Relaxed structures: amorphous As28Si25Se28S19

A learned potential made each cell by melting and quenching, and DFT then relaxed it at 0 K.

A cell of the glass, with its volume free (28 As, 19 S, 28 Se and 25 Si atoms), relaxed in r2SCAN+rVV10:
100
Lattice="14.3602 0 0 0 14.3602 0 0 0 14.3602" pbc="T T T"
S 4.822 10.567 0.048
As 9.83 1.931 0.194
As 13.201 0.784 0.28
Si 12.896 12.795 0.465
Si 1.683 13.036 0.838
Se 4.983 4.06 0.868
S 1.486 5.364 1.288
As 6.636 10.044 1.319
As 0.92 0.787 1.665
Se 7.914 12.103 1.72
As 11.556 1.67 1.892
Se 11.437 9.036 2.028
Si 3.259 4.631 2.24
Se 2.293 11.523 2.418
As 10.601 13.825 2.468
Se 12.405 5.486 2.553
As 12.649 12.487 2.842
Si 0.267 5.549 3.043
Se 4.311 6.177 3.528
Si 12.504 7.584 3.466
Se 8.121 8.168 3.52
As 14.167 14.27 3.691
As 2.795 3.003 3.926
Se 0.38 7.68 3.923
Si 10.125 9.143 3.905
S 9.19 2.334 3.956
Si 8.021 11.952 4.005
Si 1.587 12.744 4.189
Se 0.562 3.731 4.399
Si 9.858 0.375 4.53
Se 6.054 11.067 4.699
S 9.857 11.081 4.766
S 8.044 13.771 5.132
S 11.34 7.964 5.22
Si 7.002 9.107 5.342
Se 3.222 13.902 5.313
As 3.879 4.718 5.411
As 7.701 5.133 5.438
S 1.109 11.248 5.646
S 11.552 0.292 5.834
Si 9.367 3.47 5.797
S 5.342 7.941 5.919
As 5.975 3.408 5.959
S 11.479 3.957 6.012
Si 2.422 12.428 6.863
Si 11.402 2.08 7.021
Se 8.208 9.22 7.243
Se 9.221 2.156 7.684
S 3.867 11.136 7.728
As 7.712 5.779 7.833
Si 6.436 7.775 7.79
As 14.084 5.438 7.906
As 5.625 4.521 8.179
Se 13.268 8.911 8.337
Se 0.919 13.337 8.293
S 12.967 1.653 8.402
As 1.368 8.691 8.384
Se 2.132 2.608 8.723
As 1.873 6.264 8.917
S 4.372 0.042 9
Si 14.277 3.307 8.956
S 6.833 12.108 9.026
Si 4.735 12.288 9.319
Si 2.301 0.413 9.39
Se 5.086 8.059 9.467
Se 6.621 2.907 9.696
As 12.99 6.07 10.091
Se 9.927 12.032 10.085
Si 13.49 9.724 10.456
S 13.228 11.872 10.636
As 1.357 9.078 10.868
Si 7.831 11.62 10.891
S 8.093 6.075 10.978
As 13.778 3.957 11.189
As 0.824 6.662 11.173
Se 3.841 11.499 11.247
Si 6.653 4.507 11.275
As 11.574 2.927 11.402
S 1.646 14.321 11.373
Se 4.516 5.293 11.707
As 7.132 9.45 11.668
Si 11.441 11.35 11.669
Se 11.769 9.097 11.883
As 12.519 0.78 12.134
Se 5.041 1.61 12.287
Si 5.677 11.103 12.558
Se 7.079 12.951 12.602
As 10.271 0.156 12.791
Si 2.956 0.924 12.758
Si 4.144 3.542 13.15
S 7.522 3.727 13.096
Si 8.357 5.701 13.069
Se 1.96 2.888 13.342
As 11.501 3.645 13.743
As 10.8 12.269 13.79
Se 10.466 5.807 13.894
As 8.259 9.22 13.928
S 0.298 12.037 13.883
Se 7.09 7.113 14.329
Se 3.624 13.735 14.283

A cell of the glass, with its volume free (28 As, 19 S, 28 Se and 25 Si atoms), relaxed in r2SCAN+rVV10:
100
Lattice="14.0145 0 0 0 14.0145 0 0 0 14.0145" pbc="T T T"
As 13.817 7.318 0.125
Si 13.2 2 0.164
Se 3.023 2.42 0.401
Se 3.023 9.026 0.561
Si 3.471 6.783 0.732
Si 6.074 4.514 0.829
Se 11.431 12.221 0.831
S 0.211 0.439 1.238
As 13.331 3.988 1.379
Se 5.651 6.705 1.429
As 13.109 9.118 1.659
Si 1.702 3.692 1.879
As 5.264 0.635 2.082
Si 6.399 2.769 2.422
As 10.837 8.498 2.395
Se 2.389 5.765 2.534
Se 8.706 2.544 2.648
Se 7.221 9.658 2.926
Se 8.377 6.189 3.032
Se 7.193 13.498 3.081
Si 0.076 1.356 3.191
Se 12.407 2.877 3.306
S 1.871 2.448 3.614
As 11.87 6.713 3.806
Se 10.813 10.34 3.997
Si 6.485 11.566 4.012
Si 8.068 4.163 4.099
S 6.018 3.64 4.364
Se 4.237 11.549 4.374
Si 8.677 9.883 4.631
S 13.975 13.747 4.581
Si 9.76 6.366 4.789
As 1.142 7.883 5.07
S 4.62 7.901 5.294
S 9.269 4.566 5.843
As 12.786 7.771 5.831
S 7.763 11.413 5.765
Si 3.906 9.847 5.88
Se 2.97 4.734 5.968
Se 11.401 1.843 6.09
As 13.316 5.348 6.173
Se 9.199 8.185 6.233
Se 1.656 9.947 6.243
Se 7.88 1.107 6.313
Si 13.316 0.613 6.434
Se 4.238 0.962 6.574
As 1.426 6.295 6.978
As 10.782 12.434 6.972
Si 9.895 0.631 7.346
S 0.637 2.087 7.282
Si 5.362 7.84 7.315
S 6.166 4.003 7.556
S 12.905 12.991 7.717
Si 4.138 4.531 7.885
As 7.572 7.06 7.875
Se 5.038 10.021 7.869
As 6.148 1.748 7.969
Si 2.562 1.465 8.076
As 12.17 4.696 8.291
As 10.982 6.778 8.843
Se 4.247 6.594 8.914
Se 10.012 11.505 9.024
S 3.175 3.157 9.252
As 4.04 12.651 9.289
S 9.888 1.144 9.399
Se 7.761 8.865 9.447
S 2.165 13.944 9.504
As 14.01 5.131 9.906
As 13.337 7.495 10.101
Se 8.488 4.11 10.264
Si 10.42 13.318 10.344
As 5.87 13.795 10.549
Si 9.866 5.909 10.703
Se 1.762 8.207 11.028
As 12.392 3.758 11.232
As 3.861 11.004 11.174
Si 8.31 7.579 11.308
Se 12.515 13.376 11.258
As 6.33 11.499 11.424
S 5.381 3.391 11.617
S 6.42 6.732 11.821
Si 7.058 4.7 11.909
As 11.101 9.472 12.048
S 9.262 13.19 12.131
As 4.363 0.535 12.312
Se 0.291 2.706 12.319
Si 12.335 7.405 12.266
As 11.13 5.406 12.648
Se 3.03 5.763 12.766
S 0.28 10.84 12.939
Si 1.213 8.875 13.071
Se 8.954 8.904 13.054
Si 11.148 13.604 13.068
As 3.51 12.415 13.192
Si 4.331 4.009 13.387
As 6.326 0.317 13.85
S 7.94 4.313 13.803
Si 12.388 10.405 13.845
S 11.108 1.574 13.866
As 5.846 11.88 13.856

A cell of the glass, with its volume free (28 As, 19 S, 28 Se and 25 Si atoms), relaxed in r2SCAN+rVV10:
100
Lattice="14.146 0 0 0 14.146 0 0 0 14.146" pbc="T T T"
Si 9.667 4.195 0.006
As 12.608 3.703 0.16
S 2.045 5.449 0.246
S 3.319 13.394 0.325
S 1.318 2.107 0.738
S 8.655 2.402 0.664
Se 12.307 1.37 0.808
Si 3.288 1.305 0.908
As 5.274 7.244 0.859
As 7.37 8.637 0.913
Se 9.802 13.091 0.994
Si 10.184 1.163 1.553
Se 11.081 4.969 1.576
Si 1.773 3.963 1.722
S 3.809 8.461 2.053
As 6.317 5.653 2.522
As 8.405 7.045 2.569
As 9.494 11.391 2.718
S 0.071 4.493 2.846
Se 0.343 10.589 2.761
As 7.019 0.106 3.039
S 3.452 3.857 3.081
Si 3.401 1.705 3.229
As 5.829 10.974 3.283
As 3.816 12.512 3.432
S 10.332 1.58 3.633
Se 12.011 7.979 3.666
Si 12.671 10.159 4.1
Si 4.974 0.309 4.249
Se 1.344 1.158 4.196
Si 4.094 8.209 4.175
S 11.193 11.727 4.194
As 7.707 12.254 4.297
Si 8.362 1.471 4.429
As 7.475 8.303 4.54
Si 0.464 3.259 4.574
As 5.698 6.557 4.74
Si 1.374 10.04 4.762
Se 7.122 3.329 4.953
Se 2.001 7.844 5.005
As 5.046 10.015 5.428
Se 12.54 3.225 5.551
As 3.079 11.531 5.556
Si 11.584 7.321 5.847
S 10 5.856 5.861
S 1.581 4.325 6.024
Se 13.685 10.304 6.132
Si 8.827 7.58 6.388
Se 4.949 0.507 6.507
Se 8.77 0.708 6.523
Se 10.494 9.067 6.849
As 6.781 2.015 7.001
Si 13.818 4.477 6.972
Se 13.325 6.733 7.213
Se 1.126 13.487 7.583
S 7.38 7.528 7.966
Se 11.569 12.32 8.091
S 2.116 9.978 8.376
Se 3.392 3.503 8.75
Se 13.658 3.382 8.97
Se 4.184 7.256 8.958
Si 2.19 12.023 8.965
As 4.432 12.774 9.175
Se 7.432 4.519 9.303
As 12.131 0.117 9.44
As 7.353 14.019 9.567
As 0.468 0.308 9.707
Si 8.202 6.614 9.756
Se 10.466 6.614 9.837
Si 3.552 9.271 9.822
Si 1.621 3.931 9.87
Si 11.375 11.186 10.024
As 9.278 1.398 10.135
As 5.402 10.728 10.145
S 9.514 10.219 10.256
S 1.062 5.975 10.379
Se 12.795 9.5 10.605
As 5.891 1.557 10.787
Si 2.996 6.662 10.793
As 3.283 14.091 10.936
Si 10.718 8.579 10.979
As 1.268 12.549 11.079
As 7.807 3.11 11.227
S 7.304 7.758 11.371
Se 11.808 13.011 11.516
S 1.478 2.975 11.84
Se 2.624 8.672 11.832
Si 7.823 13.199 11.791
S 4.28 5.333 11.855
As 9.789 0.258 12.278
Se 11.07 3.871 12.404
As 5.205 10.888 12.597
Si 4.557 13.231 12.711
Si 2.918 4.108 12.935
Se 7.564 11.23 12.924
As 6.429 0.505 12.994
Si 8.348 7.423 13.239
Se 10.533 8.141 13.217
S 7.93 5.353 13.728
Se 4.583 2.796 13.864

A cell of the glass, with its volume free (28 As, 19 S, 28 Se and 25 Si atoms), relaxed in r2SCAN+rVV10:
100
Lattice="14.3754 0 0 0 14.3754 0 0 0 14.3754" pbc="T T T"
As 11.327 7.826 0.021
Se 1.212 8.313 0.096
Si 3.265 9.375 0.109
Se 6.759 11.571 0.582
As 8.205 5.342 0.711
Si 0.692 10.432 0.705
Se 11.54 5.541 0.79
S 2.638 11.278 0.856
S 6.002 4.894 1.192
S 4.827 8.492 1.245
Si 0.359 1.052 1.321
Se 8.844 3.078 1.277
As 9.329 8.541 1.382
Si 12.877 12.039 1.408
Se 10.621 11.738 1.468
Se 2.507 0.294 1.628
Se 5.75 1.275 1.98
Se 14.308 3.183 1.965
Si 6.825 3.265 2.287
Se 13.037 14.162 2.297
S 13.845 10.44 2.472
Se 8.913 6.586 2.691
Si 3.752 1.597 3.053
As 10.556 9.908 3.053
S 3.208 3.635 3.281
Si 1.149 3.499 3.92
As 11.388 3.647 3.862
Se 8.531 10.834 4.003
Se 5.153 11.943 4.151
As 1.496 12.566 4.273
Se 10.115 1.665 4.372
Se 6.971 4.089 4.407
Se 0.704 5.54 4.833
S 3.874 0.975 5.098
Si 3.574 13.253 5.191
Si 8.538 2.793 5.495
S 11.37 6.801 5.504
As 1.369 10.443 5.537
S 7.307 7.772 5.557
As 13.298 11.014 5.636
As 13.97 13.465 5.642
Se 0.582 2.21 5.727
Si 11.148 4.641 5.896
Si 8.313 9.627 5.919
As 4.797 10.576 6.129
Se 7.165 1.364 6.623
Si 0.233 4.27 6.736
S 9.376 4.068 6.969
As 10.438 9.795 7.012
Se 9.9 13.461 7.245
Se 0.021 7.923 7.259
As 6.948 10.968 7.297
As 3.716 3.828 7.384
Si 12.306 6.897 7.434
As 4.031 12.572 7.419
Se 4.096 7.376 7.532
Si 6.375 7.563 7.471
Si 1.925 11.589 7.561
As 12.556 4.574 7.869
As 0.34 13.269 8.047
As 13.268 11.308 8.106
Si 8.382 0.453 8.315
S 6.943 5.729 8.355
As 4.648 1.942 8.647
As 1.706 4.627 8.587
Si 4.83 5.495 8.633
As 9.561 11.504 8.628
As 10.53 7.96 8.684
S 6.895 9.204 8.738
Si 0.122 9.42 8.974
S 2.084 10.18 9.217
S 6.862 13.876 9.508
As 2.71 0.723 9.605
S 9.178 1.692 9.887
Si 1.386 2.631 9.881
As 11.656 11.662 9.887
S 13.748 1.972 10.33
Si 11.576 9.339 10.34
Si 4.708 2.997 10.766
Se 4.574 5.296 10.901
Si 7.591 0.812 11.038
Se 13.704 8.697 10.965
As 4.769 11.22 11.026
Se 10.971 5.884 11.378
Se 7.152 10.92 11.375
As 2.753 2.139 11.757
S 6.34 2.262 12.003
Se 10.169 9.673 12.066
Se 4.697 13.261 12.347
Si 13.609 2.52 12.394
As 4.415 9.222 12.453
Se 14.358 4.654 12.69
As 9.603 7.35 12.718
S 8.306 14.09 12.775
Si 6.797 12.57 12.922
S 11.576 2.729 13
Si 12.095 4.804 13.085
Se 0.134 0.696 13.43
S 13.8 11.679 13.881
As 6.316 9.293 14.028

A cell of the glass, with its volume free (28 As, 19 S, 28 Se and 25 Si atoms), relaxed in r2SCAN+rVV10:
100
Lattice="13.9996 0 0 0 13.9996 0 0 0 13.9996" pbc="T T T"
Si 4.999 9.163 0.127
Si 3.333 1.074 0.232
Se 13.903 8.867 0.634
As 9.384 5.023 0.723
As 7.423 2.145 0.849
Se 1.577 4.817 0.812
Se 3.36 7.72 0.763
Se 7.166 8.688 0.809
Se 0.542 13.182 0.82
Se 11.2 11.587 1.048
S 9.498 1.354 1.394
Se 12.735 3.105 1.359
S 4.11 10.61 1.464
Si 3.262 3.489 1.569
As 5.738 5.6 1.587
Si 10.487 3.195 1.74
Si 5.286 12.363 1.709
Si 12.129 9.642 1.809
Se 10.464 8.125 2.147
S 2.554 1.561 2.171
Se 7.502 12.207 2.234
As 7.641 4.191 2.306
Si 6.557 7.53 2.802
Se 4.46 4.394 3.268
Si 12.709 4.151 3.398
S 4.585 13.325 3.498
As 13.206 6.497 3.626
S 12.619 10.074 3.871
Se 10.533 3.799 3.973
As 2.39 8.206 3.998
Si 6.65 13.322 4.048
Se 8.162 6.709 4.274
Si 10.998 8.727 4.299
As 5.778 9.298 4.266
Se 2.054 10.701 4.311
S 7.329 1.3 4.443
Se 0.483 3.334 4.612
As 1.252 5.644 4.717
S 9.504 9.927 5.258
Se 10.566 13.743 5.404
Se 11.77 6.967 5.531
As 4.286 7.753 5.526
Si 7.77 8.645 5.489
Se 1.526 0.322 5.69
As 1.091 9.102 5.948
As 3.856 11.231 5.903
Si 8.453 0.343 6.013
Se 7.186 12.399 6.07
As 11.742 1.666 6.299
Si 13.613 0.315 6.992
Se 12.982 12.131 7.01
As 1.457 6.18 7.126
Si 2.494 12.79 7.107
As 3.22 9.255 7.263
As 2.546 4.001 7.522
Se 8.377 1.586 7.89
S 6.816 6.229 7.862
Si 7.457 8.268 7.863
As 4.195 0.112 8.157
As 0.199 4.415 8.179
As 0.899 11.487 8.316
As 10.715 1.585 8.615
S 10.888 3.848 8.763
Se 9.531 8.37 8.847
S 6.003 9.534 8.805
S 0.129 1.092 8.94
S 10.997 11.432 9.53
Se 12.769 7.123 9.645
Si 3.437 4.559 9.661
Si 5.889 6.068 9.807
S 3.805 6.68 9.772
As 5.108 12.802 9.941
Si 0.363 13.177 9.875
Se 5.566 3.797 10.02
As 3.709 0.69 10.497
Si 0.314 5.193 10.524
Si 9.745 9.972 10.493
Si 10.97 4.045 10.901
Si 6.459 9.194 10.939
Si 12.445 12.296 10.863
S 2.105 3.813 11.114
Se 7.886 10.961 11.343
As 2.129 13.015 11.477
S 10.086 5.85 11.55
As 7.003 7.036 11.603
Si 11.743 7.228 11.625
S 12.971 3.869 11.653
Se 9.683 2.425 11.871
As 1.111 7.047 11.903
S 4.742 9.863 12.079
S 13.455 10.907 12.139
Se 10.554 9.026 12.38
Se 11.715 13.852 12.364
As 1.25 0.712 13.061
As 8.055 3.796 13.06
As 2.962 5.889 13.139
As 13.244 6.733 13.502
Si 12.814 12.3 13.632
S 4.358 2.921 13.805
Se 4.978 13.529 13.775

A cell of the glass, with its volume free (28 As, 19 S, 28 Se and 25 Si atoms), relaxed in r2SCAN+rVV10:
100
Lattice="14.2718 0 0 0 14.2718 0 0 0 14.2718" pbc="T T T"
As 7.417 13.618 0.132
S 12.502 1.518 0.184
Se 11.01 4.766 0.456
Si 10.661 2.539 0.61
S 2.242 0.308 0.952
Se 6.416 9.838 1.027
Si 2.867 6.021 1.099
As 12.083 7.732 1.472
Se 5.366 1.299 1.752
Si 12.255 0.737 2.171
Se 9.772 7.676 2.184
S 12.667 12.917 2.158
S 4.082 12.052 2.281
Si 9.86 5.396 2.35
Se 3.343 7.928 2.357
Si 3.713 14.151 2.446
Se 10.119 1.5 2.581
Se 7.753 4.56 2.583
Se 9.447 11.412 2.572
As 7.774 13.144 2.562
Si 6.107 11.425 2.662
As 1.936 4.615 2.79
As 13.034 5.872 2.878
As 13.404 9.357 2.895
Se 4.144 4.08 3.643
Se 13.66 1.76 3.657
Si 11.298 12.259 3.69
Si 1.971 6.793 3.803
As 11.227 4.736 4.142
S 2.821 0.468 4.271
As 14.034 7.508 4.418
Se 6.389 10.09 4.483
As 11.721 10.025 4.593
Si 7.715 5.078 4.869
Se 6.231 6.754 5.279
As 10.709 14.009 5.264
Si 4.393 5.405 5.476
As 9.761 6.184 5.538
S 5.983 13.582 5.476
Si 12.905 0.709 5.574
Se 1.502 3.085 5.724
S 2.739 6.696 5.808
Si 3.868 13.692 5.789
S 3.39 11.625 5.937
As 6.928 3.07 6
Si 5.534 11.544 5.988
S 14.264 13.387 6.007
Se 13.392 10.01 6.368
Si 13.072 12.073 7.208
Se 10.85 12.674 7.239
Si 3.038 2.542 7.324
As 4.961 3.982 7.294
Se 12.576 2.138 7.362
Si 0.215 3.469 7.552
As 10.234 4.903 7.592
Se 13.639 5.565 7.679
Se 3.335 0.328 7.786
As 8.277 3.43 8.044
Se 6.406 11.18 8.021
As 5.772 8.831 8.252
As 3.361 9.058 8.594
As 9.188 6.683 8.986
As 7.099 5.357 9.08
As 3.197 6.656 9.052
As 0.77 7.005 9.12
Se 1.801 3.111 9.182
S 13.968 11.852 9.171
S 10.902 10.049 9.568
S 6.679 8.597 10.357
Si 12.229 11.535 10.378
S 8.379 0.994 10.529
S 8.295 11.996 10.598
Se 11.582 13.719 10.592
Si 3.452 9.551 10.901
S 3.815 11.687 10.879
Se 10.868 3.763 10.991
Se 0.447 5.676 11.079
Si 9.955 5.909 11.076
As 7.001 4.257 11.344
Si 9.443 13.627 11.402
Si 11.088 9.248 11.545
Si 8.877 2.802 11.557
As 4.06 6.179 11.653
Se 11.801 7.108 11.749
As 5.177 8.373 12.003
S 1.665 9.075 11.993
Si 1.902 6.933 12.273
S 12.578 10.603 12.275
S 4.504 0.121 12.529
Se 8.189 5.923 12.555
Si 8.508 11.243 12.557
Se 9.235 9.141 12.881
As 3.939 12.264 13.038
Se 3.382 3.273 13.259
As 6.368 11.484 13.615
As 9.691 12.954 13.672
Se 8.715 2.158 13.771
Si 3.886 1.296 14.246
As 4.7 5.096 14.212
S 1.109 6.419 14.19
